Relaxed surfaces of Sc5Si3 (P63/mcm)

Miller indices refer to the conventional cell with roughly a = 7.8 Å, c = 5.8 Å. A slab's termination, or an adsorbate's site, needn't be the most stable one. Unless it was free, the lattice is the bulk crystal's, which may come from another functional.

A (0001) slab with Sc6 beyond the crystal's formula (Sc46Si24), relaxed in r2SCAN:
70
Lattice="7.8857 0 0 0 13.6585 0 0 0 29.4866" pbc="T T F"
Sc 7.222 12.682 8.126
Sc 4.028 1.96 8.889
Sc 0.003 4.551 8.884
Sc 0.175 9.281 8.856
Sc 3.842 11.661 8.886
Si 6.29 10.972 10.031
Si 2.404 4.062 10.072
Si 7.089 6.864 10.143
Si 6.313 2.736 10.206
Si 2.429 9.532 10.338
Sc 0.935 1.582 10.449
Sc 4.948 5.114 10.538
Sc 4.96 8.577 10.544
Si 3.141 0.002 10.561
Sc 5.952 0.016 10.595
Sc 1.973 6.808 10.551
Sc 0.967 11.983 10.554
Sc 3.923 2.363 11.787
Sc 0.034 4.521 11.758
Sc 7.842 9.139 11.778
Sc 4.002 11.32 11.822
Si 4.765 0.001 13.231
Si 0.857 6.827 13.227
Sc 1.906 0.002 13.289
Sc 6.92 1.671 13.328
Si 1.544 2.693 13.296
Si 5.5 4.161 13.254
Sc 5.891 6.836 13.312
Sc 2.982 8.509 13.292
Si 5.504 9.507 13.335
Si 1.539 10.963 13.275
Sc 2.985 5.159 13.357
Sc 6.919 12.004 13.424
Sc 3.977 2.242 14.731
Sc 7.856 4.589 14.735
Sc 0.03 9.07 14.752
Sc 3.909 11.416 14.755
Sc 0.967 1.655 16.062
Sc 4.9 8.5 16.129
Si 6.347 2.695 16.211
Si 2.382 4.151 16.151
Sc 4.904 5.149 16.194
Sc 1.995 6.822 16.175
Si 2.386 9.497 16.233
Si 6.342 10.966 16.191
Sc 0.966 11.987 16.159
Sc 5.98 13.656 16.198
Si 3.121 -0.001 16.256
Si 7.029 6.831 16.259
Sc 3.883 2.338 17.665
Sc 0.044 4.519 17.709
Sc 7.852 9.137 17.728
Sc 3.963 11.295 17.7
Sc 6.918 1.675 18.932
Sc 2.926 5.082 18.943
Sc 5.912 6.85 18.936
Sc 2.938 8.544 18.948
Sc 1.934 13.643 18.892
Si 4.744 13.657 18.925
Sc 6.951 12.077 19.038
Si 5.457 4.127 19.148
Si 0.796 6.794 19.343
Si 1.573 10.922 19.28
Si 5.482 9.596 19.415
Si 1.596 2.687 19.456
Sc 4.043 1.998 20.601
Sc 7.711 4.378 20.631
Sc 7.882 9.107 20.602
Sc 3.857 11.698 20.598
Sc 0.664 0.977 21.361

A (0001) slab with Sc5Si beyond the crystal's formula (Sc40Si22), relaxed in r2SCAN:
62
Lattice="7.8857 0 0 0 13.6585 0 0 0 26.5693" pbc="T T F"
Sc 0.145 9.13 7.522
Sc 3.968 11.368 7.532
Si 5.58 9.537 8.733
Si 0.904 6.906 8.906
Si 1.609 10.969 8.855
Si 4.758 13.584 8.931
Si 5.444 4.189 9.029
Sc 6.805 1.719 9.083
Sc 2.999 5.201 9.14
Sc 5.976 6.84 9.126
Sc 6.947 11.986 9.141
Sc 3.007 8.581 9.151
Sc 1.953 13.62 9.188
Sc 3.888 2.264 10.246
Sc 0.005 4.577 10.241
Sc 7.872 9.163 10.399
Sc 3.981 11.301 10.407
Si 6.306 2.702 11.722
Si 2.371 4.132 11.743
Sc 5.935 0.009 11.826
Sc 4.907 5.157 11.821
Sc 2.004 6.827 11.842
Si 7.055 6.841 11.807
Si 3.094 13.65 11.786
Sc 0.935 1.665 11.869
Si 2.415 9.51 11.876
Si 6.352 10.984 11.91
Sc 0.974 11.982 11.926
Sc 4.927 8.495 11.953
Sc 3.95 2.245 13.222
Sc 7.855 4.556 13.223
Sc 0.031 9.103 13.347
Sc 3.936 11.414 13.348
Sc 6.911 1.677 14.643
Sc 2.959 5.163 14.616
Si 1.534 2.675 14.659
Si 5.471 4.149 14.693
Sc 5.882 6.831 14.728
Sc 2.979 8.501 14.749
Sc 6.951 11.993 14.701
Sc 1.951 13.649 14.743
Si 4.792 0.009 14.783
Si 0.83 6.817 14.762
Si 5.515 9.527 14.826
Si 1.579 10.956 14.847
Sc 3.905 2.358 16.162
Sc 0.013 4.495 16.171
Sc 7.88 9.082 16.328
Sc 3.997 11.395 16.324
Sc 5.932 0.038 17.381
Sc 0.938 1.673 17.428
Sc 4.879 5.078 17.418
Sc 1.91 6.818 17.443
Sc 4.887 8.458 17.43
Si 2.441 9.47 17.541
Sc 1.08 11.939 17.486
Si 3.128 0.075 17.638
Si 6.277 2.689 17.714
Si 6.981 6.753 17.663
Si 2.306 4.121 17.837
Sc 3.918 2.29 19.037
Sc 7.74 4.528 19.047

A (0001) slab with Sc2Si2 beyond the crystal's formula (Sc42Si26), relaxed in r2SCAN:
68
Lattice="7.8857 0 0 0 13.6585 0 0 0 29.4866" pbc="T T F"
Si 1.077 11.855 8.497
Sc 0.11 9.337 8.921
Sc 3.757 11.406 8.948
Sc 7.806 4.55 8.969
Si 0.847 6.869 10.128
Si 5.499 9.526 10.193
Si 1.441 2.733 10.287
Si 5.538 4.207 10.393
Si 4.781 13.567 10.356
Sc 6.855 1.692 10.5
Sc 2.94 5.087 10.534
Sc 6.952 11.951 10.495
Sc 1.951 13.633 10.466
Sc 5.956 6.853 10.575
Si 1.611 10.897 10.643
Sc 2.992 8.503 10.656
Sc 3.895 2.25 11.632
Sc 0.05 4.668 11.829
Sc 7.835 9.043 11.838
Sc 4.041 11.341 11.868
Si 6.316 2.685 13.157
Sc 4.904 5.155 13.24
Si 3.111 0.001 13.26
Sc 0.961 1.667 13.262
Si 2.401 4.132 13.258
Si 2.397 9.516 13.273
Sc 0.975 12.003 13.332
Sc 5.953 13.656 13.279
Sc 2.024 6.827 13.38
Si 7.038 6.844 13.359
Sc 4.911 8.515 13.394
Si 6.353 10.973 13.359
Sc 3.977 2.268 14.671
Sc 7.836 4.496 14.719
Sc 0.05 9.163 14.767
Sc 3.909 11.39 14.816
Si 1.533 2.686 16.128
Sc 2.975 5.144 16.093
Si 0.847 6.815 16.128
Sc 5.861 6.832 16.107
Sc 1.932 0.003 16.207
Si 4.775 -0.001 16.227
Sc 6.91 1.656 16.154
Si 5.488 4.142 16.214
Sc 2.981 8.503 16.247
Si 5.485 9.526 16.228
Sc 6.924 11.992 16.225
Si 1.57 10.973 16.329
Sc 3.844 2.318 17.619
Sc 0.051 4.616 17.648
Sc 7.835 8.991 17.658
Sc 3.99 11.409 17.855
Si 6.274 2.761 18.843
Sc 4.894 5.155 18.831
Sc 1.929 6.805 18.912
Sc 5.934 0.025 19.02
Sc 0.933 1.708 18.991
Sc 4.946 8.572 18.952
Sc 1.031 11.966 18.987
Si 3.104 0.092 19.13
Si 2.347 9.451 19.093
Si 6.444 10.925 19.2
Si 2.386 4.133 19.294
Si 7.039 6.79 19.359
Sc 4.129 2.253 20.538
Sc 0.08 9.109 20.517
Sc 7.775 4.321 20.566
Si 6.808 1.804 20.989

A (0001) slab with Sc10Si2 beyond the crystal's formula (Sc40Si20), relaxed in r2SCAN:
60
Lattice="7.8857 0 0 0 13.6585 0 0 0 26.5693" pbc="T T F"
Sc 4.898 5.323 7.711
Si 7.12 6.829 7.658
Sc 4.898 8.336 7.711
Sc 2.018 6.829 7.755
Sc 0.142 4.489 8.826
Sc 0.142 9.169 8.826
Sc 3.754 2.375 8.875
Sc 3.754 11.284 8.875
Si 4.737 0 10.127
Si 5.538 4.083 10.128
Si 5.538 9.575 10.128
Si 0.837 6.829 10.309
Si 1.531 2.667 10.448
Sc 5.905 6.829 10.404
Si 1.531 10.991 10.448
Sc 2.997 5.163 10.455
Sc 2.997 8.495 10.455
Sc 1.998 0 10.621
Sc 6.873 1.711 10.568
Sc 6.873 11.948 10.568
Sc 3.983 2.279 11.789
Sc 7.855 4.582 11.804
Sc 7.855 9.076 11.804
Sc 3.983 11.379 11.789
Si 3.084 0 13.285
Sc 5.916 0 13.285
Sc 0.97 1.697 13.285
Si 6.335 2.676 13.285
Si 2.4 4.14 13.285
Sc 4.914 5.168 13.285
Sc 2.039 6.829 13.285
Si 7.052 6.829 13.285
Sc 4.914 8.49 13.285
Si 2.4 9.518 13.285
Si 6.335 10.982 13.285
Sc 0.97 11.961 13.285
Sc 3.983 2.279 14.78
Sc 7.855 4.582 14.765
Sc 7.855 9.076 14.765
Sc 3.983 11.379 14.78
Sc 1.998 0 15.948
Sc 6.873 1.711 16.001
Sc 6.873 11.948 16.001
Si 1.531 2.667 16.122
Sc 2.997 5.163 16.115
Sc 2.997 8.495 16.115
Si 1.531 10.991 16.122
Sc 5.905 6.829 16.165
Si 0.837 6.829 16.26
Si 4.737 0 16.442
Si 5.538 4.083 16.441
Si 5.538 9.575 16.441
Sc 3.754 2.375 17.694
Sc 0.142 4.489 17.743
Sc 0.142 9.169 17.743
Sc 3.754 11.284 17.694
Sc 2.018 6.829 18.814
Sc 4.898 5.323 18.858
Si 7.12 6.829 18.911
Sc 4.898 8.336 18.858

A (0001) slab with Sc2Si2 beyond the crystal's formula (Sc17Si11), relaxed in r2SCAN:
28
Lattice="7.8857 0 0 -3.9429 6.8292 0 0 0 26.5693" pbc="T T F"
Si 5.619 0 8.466
Sc 3.884 2.09 8.896
Sc -0.059 4.74 8.896
Si 1.401 2.692 10.179
Si 5.344 4.137 10.179
Sc 6.692 1.669 10.459
Sc 2.749 5.16 10.459
Sc 1.731 0 10.578
Si 4.503 0 10.594
Sc 3.742 2.365 11.802
Sc -0.201 4.464 11.802
Si 2.898 0 13.285
Sc 5.749 0 13.285
Sc 0.772 1.672 13.285
Si 6.134 2.67 13.285
Si 2.192 4.16 13.285
Sc 4.715 5.157 13.285
Sc 3.742 2.365 14.767
Sc -0.201 4.464 14.767
Sc 1.731 0 15.991
Si 4.503 0 15.975
Sc 6.692 1.669 16.11
Sc 2.749 5.16 16.11
Si 1.401 2.692 16.39
Si 5.344 4.137 16.39
Sc 3.884 2.09 17.673
Sc -0.059 4.74 17.673
Si 5.619 0 18.103

A (0001) slab with ScSi beyond the crystal's formula (Sc36Si22), relaxed in r2SCAN:
58
Lattice="7.8857 0 0 0 13.6585 0 0 0 23.652" pbc="T T F"
Si 4.818 0.042 7.616
Si 5.474 4.175 7.61
Si 0.949 6.784 7.593
Sc 6.016 6.819 7.613
Sc 2.925 8.606 7.604
Si 5.456 9.431 7.588
Si 1.498 11.077 7.598
Sc 6.856 11.926 7.601
Sc 6.816 1.744 7.668
Sc 3.032 5.198 7.74
Sc 2.013 13.637 7.67
Sc 3.905 2.3 8.843
Sc 0.042 4.536 8.829
Sc 7.884 9.105 8.781
Sc 3.945 11.362 8.791
Si 3.116 0.015 10.342
Sc 5.951 0.004 10.384
Si 6.327 2.707 10.354
Si 2.391 4.126 10.36
Sc 4.925 5.161 10.41
Sc 2.017 6.835 10.402
Si 7.076 6.82 10.359
Sc 4.909 8.487 10.358
Si 2.383 9.534 10.351
Si 6.321 10.963 10.368
Sc 0.958 11.989 10.374
Sc 0.952 1.662 10.452
Sc 3.957 2.259 11.837
Sc 7.879 4.548 11.835
Sc 0.006 9.11 11.817
Sc 3.928 11.399 11.815
Sc 5.868 6.823 13.25
Sc 2.96 8.498 13.242
Sc 6.934 11.996 13.2
Sc 6.928 1.67 13.278
Si 1.564 2.695 13.284
Si 5.503 4.124 13.301
Sc 2.976 5.171 13.294
Si 0.81 6.838 13.293
Si 5.495 9.533 13.292
Si 1.559 10.952 13.298
Si 4.77 13.644 13.31
Sc 1.935 13.654 13.268
Sc 7.844 9.123 14.823
Sc 3.981 11.358 14.808
Sc 3.94 2.296 14.861
Sc 0.001 4.554 14.871
Sc 4.854 8.46 15.912
Sc 5.873 0.021 15.982
Sc 4.961 5.052 16.048
Sc 1.87 6.839 16.039
Si 2.412 9.483 16.042
Sc 1.069 11.914 15.984
Si 3.067 13.616 16.036
Sc 1.03 1.732 16.051
Si 6.387 2.581 16.054
Si 2.43 4.227 16.064
Si 6.936 6.875 16.059
